Relaxed structures: Pm-3m HoRh(110) on Cmc21 HfGeTe4(010)

8 cells of HoRh(110) on 3 of HfGeTe4(010), with [1-1-1] along [10-1]; the film is strained by +2.2% and +0.1% in the plane and −1.1% along its normal. The learned potential PET-MAD placed the film on the substrate, for up to three pairs of terminations. DFT then relaxed up to 6 Å on each side of the interface, with the rest of the substrate held and the rest of the film rigid, and the same atoms of each slab alone.

The interface (18 Ge, 18 Hf, 40 Ho, 40 Rh and 72 Te atoms), relaxed in r2SCAN+rVV10:
188
Lattice="3.9803 11.0356 0 -11.9408 0 0 0 0 48" pbc="T T F"
Te -7.958 10.693 6.519
Te -3.978 10.693 6.519
Te 0.003 10.693 6.519
Te -7.959 2.099 7.765
Te -3.979 2.099 7.765
Te 0.002 2.099 7.765
Te -5.976 8.017 8.107
Te -1.996 8.017 8.107
Te 1.984 8.017 8.107
Hf -9.952 0.031 8.646
Hf -5.972 0.031 8.646
Hf -1.992 0.031 8.646
Te -9.951 4.679 9.772
Te -5.971 4.679 9.772
Te -1.991 4.679 9.772
Ge -7.963 7.636 9.871
Ge -3.983 7.636 9.871
Ge -0.003 7.636 9.871
Ge -9.952 2.111 10.549
Ge -5.972 2.111 10.549
Ge -1.992 2.111 10.549
Te -7.961 10.209 10.653
Te -3.981 10.209 10.653
Te -0.001 10.209 10.653
Hf -7.961 5.528 11.773
Hf -3.98 5.528 11.773
Hf 0 5.528 11.773
Te -7.961 2.525 12.297
Te -3.98 2.525 12.297
Te 0 2.525 12.297
Te -5.97 7.589 12.605
Te -1.99 7.589 12.605
Te 1.99 7.589 12.605
Te -9.951 5.193 13.939
Te -5.97 5.193 13.939
Te -1.99 5.193 13.939
Te -5.97 10.711 14.556
Te -1.99 10.711 14.556
Te 1.99 10.711 14.556
Te -9.951 2.071 15.89
Te -5.97 2.071 15.89
Te -1.99 2.071 15.89
Te -7.961 8.043 16.198
Te -3.98 8.043 16.198
Te 0 8.043 16.198
Hf -7.961 0.01 16.722
Hf -3.98 0.01 16.722
Hf 0 0.01 16.722
Te -7.961 4.68 17.87
Te -3.98 4.68 17.87
Te 0 4.68 17.87
Ge -5.97 7.607 17.945
Ge -1.99 7.607 17.945
Ge 1.99 7.607 17.945
Ge -7.961 2.09 18.648
Ge -3.98 2.09 18.648
Ge 0 2.09 18.648
Te -5.97 10.198 18.722
Te -1.99 10.198 18.722
Te 1.99 10.198 18.722
Hf -5.97 5.528 19.871
Hf -1.99 5.528 19.871
Hf 1.99 5.528 19.871
Te -9.951 2.525 20.394
Te -5.97 2.525 20.394
Te -1.99 2.525 20.394
Te -7.961 7.589 20.702
Te -3.98 7.589 20.702
Te 0 7.589 20.702
Te -7.961 5.193 22.036
Te -3.98 5.193 22.036
Te 0 5.193 22.036
Te -7.961 10.711 22.654
Te -3.98 10.711 22.654
Te 0 10.711 22.654
Te -7.961 2.071 23.988
Te -3.98 2.071 23.988
Te 0 2.071 23.988
Te -5.97 8.043 24.296
Te -1.99 8.043 24.296
Te 1.99 8.043 24.296
Hf -5.981 0 24.795
Hf -5.99 11.031 24.79
Hf 2.012 11.03 24.795
Te -5.792 4.657 25.945
Te -9.953 4.688 26.031
Te -2.057 4.699 26.021
Ge -7.959 7.638 26.058
Ge -3.972 7.66 26.123
Ge -0.002 7.657 26.077
Ge -10.03 2.053 26.667
Te -0.008 10.254 26.748
Ge -5.961 2.073 26.759
Ge -1.962 2.082 26.76
Te -7.961 10.212 26.799
Te -3.989 10.243 26.788
Hf -7.738 5.418 27.863
Hf -0.145 5.502 27.969
Hf -3.98 5.58 28.166
Te -8.11 2.409 28.476
Te -3.935 2.428 28.552
Te 0.06 2.497 28.587
Te -1.919 7.758 28.679
Te -5.967 7.697 28.761
Te 2.171 6.304 29.613
Te 1.784 10.043 29.859
Te -6.126 4.444 29.974
Te -1.901 4.836 30.169
Ho -7.898 1.06 31.633
Ho -1.97 9.287 31.634
Ho -7.798 9.418 31.637
Ho -1.707 1.238 31.715
Ho -9.884 3.828 31.709
Ho 0.104 6.679 31.808
Ho -5.76 6.776 31.782
Ho -4.03 3.735 31.963
Rh -5.021 0.976 32.102
Rh -10.803 1.138 32.108
Rh -2.814 6.544 32.081
Rh -8.685 6.784 32.097
Rh 0.726 9.266 32.118
Rh -4.825 9.42 32.088
Rh -7.152 3.607 32.194
Rh -0.714 3.896 32.236
Rh 3.089 10.767 34.149
Rh -8.869 2.458 34.227
Rh -2.869 2.466 34.208
Rh -4.88 5.234 34.207
Rh 1.113 5.218 34.198
Ho -7.864 5.255 34.231
Rh -6.868 8.014 34.201
Rh -0.945 7.995 34.225
Ho 2.098 8.04 34.207
Ho -5.867 10.745 34.223
Rh -2.908 10.726 34.186
Ho 0.089 10.775 34.208
Ho -5.926 2.396 34.285
Ho 0.145 2.429 34.319
Ho -1.896 5.228 34.287
Ho -3.868 8.022 34.27
Rh -10.846 1.095 36.584
Ho -7.861 1.095 36.584
Rh -4.876 1.095 36.584
Ho -1.891 1.095 36.584
Ho -9.851 3.854 36.584
Rh -6.866 3.854 36.584
Ho -3.881 3.854 36.584
Rh -0.896 3.854 36.584
Rh -8.856 6.613 36.584
Ho -5.871 6.613 36.584
Rh -2.886 6.613 36.584
Ho 0.1 6.613 36.584
Ho -7.861 9.371 36.584
Rh -4.876 9.371 36.584
Ho -1.891 9.371 36.584
Rh 1.095 9.371 36.584
Ho -5.871 2.474 38.976
Ho 0.099 2.474 38.976
Ho -7.861 5.233 38.976
Ho -1.891 5.233 38.976
Ho -3.881 7.992 38.976
Ho 2.089 7.992 38.976
Ho -5.871 10.75 38.976
Ho 0.099 10.75 38.976
Rh -8.857 2.473 39.059
Rh -2.886 2.473 39.059
Rh -4.877 5.232 39.059
Rh 1.094 5.232 39.059
Rh -6.867 7.991 39.059
Rh -0.896 7.991 39.059
Rh -2.886 10.75 39.059
Rh 3.084 10.75 39.059
Rh -10.85 1.094 41.178
Rh -4.88 1.094 41.178
Rh -6.87 3.853 41.178
Rh -0.9 3.853 41.178
Rh -8.86 6.611 41.178
Rh -2.89 6.611 41.178
Rh -4.88 9.37 41.178
Rh 1.091 9.37 41.178
Ho -7.858 1.095 41.426
Ho -1.887 1.095 41.426
Ho -9.848 3.854 41.426
Ho -3.878 3.854 41.426
Ho -5.868 6.612 41.426
Ho 0.103 6.612 41.426
Ho -7.858 9.371 41.426
Ho -1.887 9.371 41.426

The strained slab of Pm-3m HoRh(110) alone (40 Ho and 40 Rh atoms), relaxed in r2SCAN+rVV10:
80
Lattice="3.9803 11.0356 0 -11.9408 0 0 0 0 23.04" pbc="T T F"
Ho -7.855 1.093 6.753
Ho -1.885 1.093 6.753
Ho -9.845 3.852 6.753
Ho -3.875 3.852 6.753
Ho -5.865 6.611 6.753
Ho 0.106 6.611 6.753
Ho -7.855 9.37 6.753
Ho -1.885 9.37 6.753
Rh -10.843 1.093 7.02
Rh -4.872 1.093 7.02
Rh -6.862 3.852 7.02
Rh -0.892 3.852 7.02
Rh -8.853 6.611 7.02
Rh -2.882 6.611 7.02
Rh -4.872 9.37 7.02
Rh 1.098 9.37 7.02
Rh -8.851 2.473 9.114
Rh -2.881 2.473 9.114
Rh -4.871 5.232 9.114
Rh 1.1 5.232 9.114
Rh -6.861 7.991 9.114
Rh -0.89 7.991 9.114
Rh -2.881 10.75 9.114
Rh 3.09 10.75 9.114
Ho -5.866 2.473 9.164
Ho 0.105 2.473 9.164
Ho -7.856 5.232 9.164
Ho -1.886 5.232 9.164
Ho -3.876 7.991 9.164
Ho 2.095 7.991 9.164
Ho -5.866 10.75 9.164
Ho 0.105 10.75 9.164
Rh -10.841 1.094 11.518
Ho -7.856 1.094 11.518
Rh -4.871 1.094 11.518
Ho -1.886 1.094 11.518
Ho -9.846 3.853 11.518
Rh -6.861 3.853 11.518
Ho -3.876 3.853 11.518
Rh -0.891 3.853 11.518
Rh -8.851 6.612 11.518
Ho -5.866 6.612 11.518
Rh -2.881 6.612 11.518
Ho 0.104 6.612 11.518
Ho -7.856 9.371 11.518
Rh -4.871 9.371 11.518
Ho -1.886 9.371 11.518
Rh 1.1 9.371 11.518
Ho -5.867 2.473 13.909
Ho 0.104 2.473 13.909
Ho -7.857 5.232 13.909
Ho -1.886 5.232 13.909
Ho -3.876 7.991 13.909
Ho 2.094 7.991 13.909
Ho -5.867 10.75 13.909
Ho 0.104 10.75 13.909
Rh -8.852 2.472 13.992
Rh -2.881 2.472 13.992
Rh -4.872 5.231 13.992
Rh 1.099 5.231 13.992
Rh -6.862 7.99 13.992
Rh -0.891 7.99 13.992
Rh -2.881 10.749 13.992
Rh 3.089 10.749 13.992
Rh -10.845 1.093 16.111
Rh -4.875 1.093 16.111
Rh -6.865 3.852 16.111
Rh -0.895 3.852 16.111
Rh -8.855 6.611 16.111
Rh -2.885 6.611 16.111
Rh -4.875 9.37 16.111
Rh 1.095 9.37 16.111
Ho -7.853 1.094 16.359
Ho -1.883 1.094 16.359
Ho -9.843 3.853 16.359
Ho -3.873 3.853 16.359
Ho -5.863 6.612 16.359
Ho 0.107 6.612 16.359
Ho -7.853 9.37 16.359
Ho -1.883 9.37 16.359
